Relaxed structures from a DFT study of P substituting for Al at the coincidence interface of NiAl(110) with Si-terminated 3C-SiC(111)

They can include metastable forms and reference structures, such as a clean host or a free molecule. Learned potentials proposed many of the starting structures, and made any amorphous part.

A slab (Al59C56Ni60PSi56, net moment 13.5 μB), relaxed in r2SCAN with the first 48 atoms held:
232
Lattice="0 8.0993 0 -14.3177 0 0 0 0 33.24" pbc="T T F"
Si -14.271 0.016 14.029
Si -2.995 0.574 14.04
Si -0.983 2.911 14
Si -4.018 3.498 13.998
Si -13.252 5.197 14.044
Si -1.98 5.768 14.022
Si -5.034 6.35 14.031
Si -8.126 6.944 14.022
Si -6.059 1.154 14.105
Si -9.154 1.729 14.142
Si -12.248 2.318 14.051
Si -7.07 4.089 14.058
Si -10.185 4.643 14.057
Si -11.228 7.547 14.056
C -2.678 2.324 14.635
C -5.705 2.917 14.592
C -0.622 4.632 14.622
C -3.672 5.217 14.618
C -12.92 6.954 14.571
C -1.64 7.537 14.625
C -4.682 0.003 14.721
C -10.888 1.192 14.744
C -13.958 1.771 14.692
C -8.787 3.513 14.713
C -11.867 4.051 14.686
C -6.752 5.821 14.674
C -9.829 6.373 14.699
C -7.776 0.564 14.789
Al -10.721 2.905 16.445
Ni -0.546 0.825 16.458
Ni -3.714 1.017 16.47
Al -13.605 2.851 16.503
Al -2.242 3.004 16.506
Al -5.167 3.062 16.527
Ni -9.293 4.966 16.465
Al -13.447 6.874 16.506
Al -2.092 6.977 16.52
Al -7.948 3.015 16.563
Ni -12.108 4.766 16.646
Ni -0.666 4.854 16.634
Ni -3.642 5.084 16.633
Ni -6.503 5.178 16.638
Al -10.624 6.894 16.598
Al -7.863 7.052 16.592
Al -5.022 7.127 16.579
Ni -11.882 0.852 16.651
Ni -6.678 0.978 16.685
Ni -9.283 0.918 16.761
Si -3.042 0.544 6.5
Si -6.113 1.128 6.512
Si -9.175 1.709 6.521
Si -12.237 2.284 6.515
Si -0.993 2.858 6.503
Si -4.07 3.438 6.506
Si -7.135 4.019 6.519
Si -10.193 4.599 6.524
Si -13.256 5.174 6.51
Si -2.016 5.751 6.498
Si -5.09 6.333 6.503
Si -8.154 6.916 6.517
Si -11.215 7.493 6.516
Si -14.284 8.065 6.504
C -7.809 0.558 7.125
C -10.872 1.135 7.125
C -13.941 1.709 7.106
C -2.697 2.289 7.099
C -5.767 2.87 7.12
C -8.83 3.448 7.134
C -11.891 4.026 7.123
C -0.644 4.603 7.098
C -3.719 5.183 7.098
C -6.787 5.764 7.114
C -9.85 6.344 7.125
C -12.915 6.918 7.112
C -1.67 7.495 7.097
C -4.742 8.076 7.104
Si -7.803 0.566 9.028
Si -10.869 1.142 9.027
Si -13.94 1.716 9.009
Si -2.695 2.296 9.003
Si -5.763 2.876 9.024
Si -8.824 3.454 9.037
Si -11.888 4.032 9.027
Si -0.64 4.611 9.002
Si -3.714 5.191 9.002
Si -6.781 5.772 9.017
Si -9.845 6.351 9.027
Si -12.912 6.924 9.015
Si -1.666 7.501 9.002
Si -4.737 8.082 9.008
C -12.569 0.569 9.634
C -1.327 1.146 9.613
C -4.396 1.723 9.628
C -13.592 3.458 9.622
C -2.342 4.041 9.605
C -5.414 4.623 9.625
C -8.479 5.201 9.642
C -11.542 5.778 9.64
C -0.294 6.355 9.619
C -3.367 6.933 9.616
C -6.436 7.513 9.633
C -9.501 8.096 9.649
C -7.46 2.304 9.659
C -10.522 2.881 9.658
Si -9.499 0.006 11.547
Si -12.573 0.575 11.53
Si -1.327 1.154 11.508
Si -4.392 1.73 11.529
Si -13.593 3.47 11.517
Si -2.339 4.053 11.498
Si -5.406 4.628 11.521
Si -8.472 5.2 11.536
Si -11.544 5.78 11.538
Si -0.29 6.361 11.52
Si -3.358 6.941 11.515
Si -6.425 7.523 11.53
Si -7.451 2.308 11.567
Si -10.519 2.886 11.561
C -14.276 0.018 12.129
C -3.024 0.584 12.137
C -0.978 2.897 12.111
C -4.033 3.478 12.106
C -13.239 5.202 12.132
C -1.989 5.793 12.116
C -5.059 6.376 12.135
C -8.129 6.953 12.147
C -6.089 1.149 12.18
C -9.153 1.736 12.214
C -12.23 2.316 12.158
C -7.105 4.06 12.154
C -10.169 4.632 12.162
C -11.192 7.531 12.16
Al -2.143 0.927 18.435
Ni -0.655 6.976 18.45
Al -13.558 0.882 18.498
Al -5.038 0.972 18.537
Ni -0.73 2.915 18.514
Ni -6.502 3.004 18.52
Ni -3.637 2.978 18.475
Al -2.143 4.975 18.549
Ni -12.106 6.943 18.514
Ni -3.558 7.024 18.532
Ni -12.138 2.877 18.555
Ni -9.329 2.938 18.553
Al -13.572 4.925 18.568
Al -10.701 4.937 18.574
Al -7.901 4.995 18.581
Al -5.035 5.017 18.582
Ni -9.274 7.005 18.615
Ni -6.451 7.057 18.616
Al -10.705 0.898 18.676
Al -7.891 0.95 18.697
Ni -3.561 0.915 20.509
Ni -0.72 0.933 20.489
Al -2.154 2.939 20.55
Ni -12.187 0.933 20.598
Ni -6.417 0.908 20.626
Al -13.611 2.938 20.567
Al -10.736 2.95 20.608
Al -5.011 2.948 20.574
Al -7.869 2.958 20.611
Ni -12.176 4.963 20.581
Ni -9.301 4.976 20.591
Ni -6.434 4.981 20.593
Ni -3.565 4.97 20.582
Ni -0.714 4.968 20.578
Al -13.599 6.995 20.555
Al -10.742 6.984 20.614
Al -7.863 6.994 20.645
Al -4.986 7.004 20.602
Al -2.124 7.004 20.552
Ni -9.301 0.918 20.689
Al -13.625 0.922 22.587
Al -10.759 0.923 22.62
Al -7.851 0.921 22.649
Al -4.982 0.922 22.609
Al -2.133 0.921 22.569
Ni -9.298 2.94 22.628
Ni -6.425 2.938 22.631
Ni -3.561 2.949 22.614
Ni -12.193 2.953 22.619
Ni -0.713 2.953 22.622
Al -13.594 4.975 22.615
Al -10.742 4.973 22.608
Al -7.877 4.968 22.634
Al -4.998 4.966 22.606
Al -2.139 4.971 22.597
Ni -12.196 7.003 22.611
Ni -9.301 7.002 22.646
Ni -3.557 6.99 22.633
Ni -0.712 6.989 22.608
Ni -6.422 6.991 22.661
Ni -12.184 0.923 24.619
Ni -9.315 0.918 24.633
Ni -6.44 0.917 24.649
Ni -3.555 0.92 24.611
Ni -0.697 0.923 24.617
Al -10.743 2.918 24.592
Al -5 2.943 24.643
Al -2.137 2.941 24.639
Ni -6.418 4.977 24.613
Ni -3.564 4.974 24.622
Ni -0.72 4.964 24.613
Al -10.751 7.022 24.595
Al -2.128 6.999 24.642
Al -13.595 2.949 24.657
Al -7.877 2.951 24.663
Ni -12.131 4.964 24.681
Ni -9.355 4.972 24.677
Al -13.595 6.989 24.651
Al -7.881 6.99 24.677
Al -4.994 7 24.658
Ni -6.433 2.939 26.56
Ni -3.567 2.944 26.552
Ni -0.712 2.94 26.563
Ni -12.095 3.033 26.566
Ni -9.388 3.037 26.562
P -10.739 4.968 26.582
Ni -12.1 6.902 26.567
Ni -9.396 6.902 26.568
Ni -6.431 7.006 26.571
Ni -3.557 6.999 26.56
Ni -0.703 7 26.562
Al -13.565 0.92 26.734
Al -10.744 0.92 26.724
Al -7.91 0.923 26.732
Al -4.996 0.922 26.746
Al -2.131 0.921 26.744
Al -13.662 4.968 26.728
Al -7.805 4.97 26.723
Al -4.992 4.97 26.741
Al -2.148 4.97 26.74

A slab (Al59C56Ni60PSi56, net moment 10.5 μB), relaxed in r2SCAN with the first 48 atoms held:
232
Lattice="0 8.0993 0 -14.3177 0 0 0 0 33.24" pbc="T T F"
Si -14.271 0.016 14.029
Si -2.995 0.574 14.04
Si -0.983 2.911 14
Si -4.018 3.498 13.998
Si -13.252 5.197 14.044
Si -1.98 5.768 14.022
Si -5.034 6.35 14.031
Si -8.126 6.944 14.022
Si -6.059 1.154 14.105
Si -9.154 1.729 14.142
Si -12.248 2.318 14.051
Si -7.07 4.089 14.058
Si -10.185 4.643 14.057
Si -11.228 7.547 14.056
C -2.678 2.324 14.635
C -5.705 2.917 14.592
C -0.622 4.632 14.622
C -3.672 5.217 14.618
C -12.92 6.954 14.571
C -1.64 7.537 14.625
C -4.682 0.003 14.721
C -10.888 1.192 14.744
C -13.958 1.771 14.692
C -8.787 3.513 14.713
C -11.867 4.051 14.686
C -6.752 5.821 14.674
C -9.829 6.373 14.699
C -7.776 0.564 14.789
Al -10.721 2.905 16.445
Ni -0.546 0.825 16.458
Ni -3.714 1.017 16.47
Al -13.605 2.851 16.503
Al -2.242 3.004 16.506
Al -5.167 3.062 16.527
Ni -9.293 4.966 16.465
Al -13.447 6.874 16.506
Al -2.092 6.977 16.52
Al -7.948 3.015 16.563
Ni -12.108 4.766 16.646
Ni -0.666 4.854 16.634
Ni -3.642 5.084 16.633
Ni -6.503 5.178 16.638
Al -10.624 6.894 16.598
Al -7.863 7.052 16.592
Al -5.022 7.127 16.579
Ni -11.882 0.852 16.651
Ni -6.678 0.978 16.685
Ni -9.283 0.918 16.761
P -8.5 5.173 4.786
Si -3.044 0.548 6.489
Si -6.127 1.12 6.462
Si -12.224 2.283 6.487
Si -0.993 2.864 6.488
Si -4.08 3.451 6.469
Si -7.254 4.115 6.508
Si -10.043 4.643 6.514
Si -13.243 5.184 6.48
Si -2.013 5.757 6.489
Si -5.111 6.33 6.547
Si -8.185 6.766 6.514
Si -14.278 8.07 6.496
Si -9.18 1.711 6.552
Si -11.199 7.477 6.568
C -7.824 0.491 7.024
C -5.825 2.903 7.005
C -11.825 4.046 7.02
C -10.875 1.133 7.129
C -13.934 1.72 7.092
C -2.707 2.298 7.08
C -0.633 4.608 7.082
C -3.719 5.186 7.093
C -12.915 6.919 7.113
C -1.669 7.501 7.09
C -4.75 8.087 7.091
C -8.832 3.41 7.241
C -6.767 5.77 7.225
C -9.864 6.353 7.241
Si -7.806 0.541 8.994
Si -10.87 1.144 9.036
Si -13.936 1.72 8.995
Si -2.697 2.302 8.985
Si -5.781 2.887 8.974
Si -11.864 4.041 8.986
Si -0.635 4.615 8.987
Si -3.713 5.191 8.999
Si -12.914 6.923 9.018
Si -1.668 7.505 8.995
Si -4.742 8.088 8.999
Si -8.826 3.437 9.09
Si -6.77 5.771 9.074
Si -9.854 6.355 9.089
C -12.572 0.569 9.632
C -1.327 1.152 9.601
C -4.406 1.736 9.595
C -7.452 2.281 9.647
C -13.575 3.465 9.591
C -2.337 4.044 9.596
C -5.406 4.611 9.633
C -0.297 6.357 9.615
C -3.371 6.938 9.609
C -6.434 7.521 9.645
C -9.498 0.005 9.664
C -10.532 2.88 9.672
C -8.478 5.196 9.681
C -11.552 5.774 9.654
Si -12.576 0.575 11.53
Si -1.327 1.157 11.499
Si -4.395 1.735 11.515
Si -13.586 3.473 11.502
Si -2.336 4.054 11.492
Si -5.4 4.618 11.525
Si -11.551 5.775 11.546
Si -0.293 6.362 11.518
Si -3.36 6.943 11.51
Si -6.424 7.528 11.537
Si -9.495 0.013 11.555
Si -7.444 2.298 11.563
Si -10.527 2.887 11.568
Si -8.472 5.197 11.557
C -14.278 0.018 12.127
C -3.026 0.587 12.127
C -0.973 2.899 12.102
C -4.026 3.476 12.105
C -13.244 5.202 12.134
C -1.992 5.794 12.113
C -5.06 6.374 12.133
C -6.084 1.15 12.183
C -9.152 1.741 12.216
C -12.234 2.316 12.159
C -7.102 4.053 12.155
C -10.173 4.631 12.17
C -8.128 6.955 12.154
C -11.193 7.531 12.159
Al -2.138 0.927 18.431
Ni -0.647 6.976 18.448
Al -13.551 0.882 18.5
Al -5.043 0.973 18.532
Ni -9.335 2.94 18.549
Ni -0.722 2.915 18.511
Ni -6.509 3.004 18.518
Ni -3.637 2.978 18.471
Al -2.139 4.975 18.548
Ni -12.103 6.943 18.513
Ni -3.558 7.023 18.527
Ni -12.134 2.878 18.553
Al -13.565 4.925 18.572
Al -10.703 4.938 18.579
Al -7.907 4.995 18.585
Al -5.04 5.017 18.58
Ni -9.28 7.004 18.614
Ni -6.458 7.058 18.613
Al -10.706 0.899 18.68
Al -7.9 0.951 18.699
Ni -3.56 0.917 20.493
Ni -0.711 0.934 20.484
Al -2.15 2.94 20.539
Al -2.118 7.006 20.541
Ni -12.176 0.935 20.61
Ni -6.426 0.91 20.618
Al -13.6 2.939 20.572
Al -10.737 2.951 20.619
Al -7.881 2.96 20.615
Al -5.015 2.951 20.562
Ni -12.168 4.964 20.597
Ni -9.311 4.978 20.607
Ni -6.444 4.984 20.59
Ni -3.564 4.972 20.571
Ni -0.704 4.969 20.576
Al -13.588 6.996 20.561
Al -10.744 6.986 20.626
Al -7.875 6.996 20.649
Al -4.989 7.006 20.59
Ni -9.315 0.919 20.703
Al -2.137 0.922 22.549
Al -13.625 0.921 22.581
Al -7.849 0.923 22.64
Al -4.976 0.923 22.587
Ni -6.42 2.941 22.619
Ni -12.176 2.952 22.649
Ni -3.561 2.953 22.595
Ni -0.718 2.955 22.61
Al -13.588 4.975 22.62
Al -10.742 4.974 22.649
Al -7.885 4.969 22.637
Al -4.999 4.968 22.594
Al -2.138 4.972 22.586
Ni -12.178 7.004 22.645
Ni -6.416 6.991 22.646
Ni -3.557 6.988 22.613
Ni -0.716 6.988 22.599
Al -10.761 0.924 22.657
Ni -9.318 2.94 22.657
Ni -9.32 7.005 22.673
Ni -12.205 0.924 24.613
Ni -9.294 0.92 24.621
Ni -6.409 0.919 24.624
Ni -3.557 0.922 24.595
Ni -0.728 0.923 24.595
Al -13.624 2.948 24.626
Al -7.847 2.949 24.63
Al -4.99 2.948 24.623
Al -2.149 2.946 24.621
Ni -6.413 4.978 24.606
Ni -3.565 4.975 24.607
Ni -0.729 4.965 24.609
Al -13.624 6.993 24.623
Al -7.851 6.994 24.642
Al -4.984 6.997 24.638
Al -2.141 6.997 24.623
Al -10.742 2.961 24.709
Ni -12.165 4.966 24.678
Ni -9.319 4.972 24.676
Al -10.748 6.981 24.712
Ni -12.288 2.902 26.541
Ni -9.191 2.907 26.538
Ni -6.403 2.948 26.547
Ni -3.572 2.948 26.543
Ni -0.742 2.947 26.549
Ni -12.29 7.034 26.543
Ni -9.197 7.036 26.545
Ni -0.738 6.991 26.55
Ni -6.404 6.999 26.556
Ni -3.561 6.995 26.551
Al -10.743 0.922 26.699
Al -7.84 0.923 26.75
Al -4.985 0.923 26.739
Al -2.148 0.922 26.737
Al -13.627 4.969 26.723
Al -7.839 4.97 26.718
Al -4.993 4.972 26.734
Al -2.152 4.97 26.735
Al -13.638 0.919 26.753
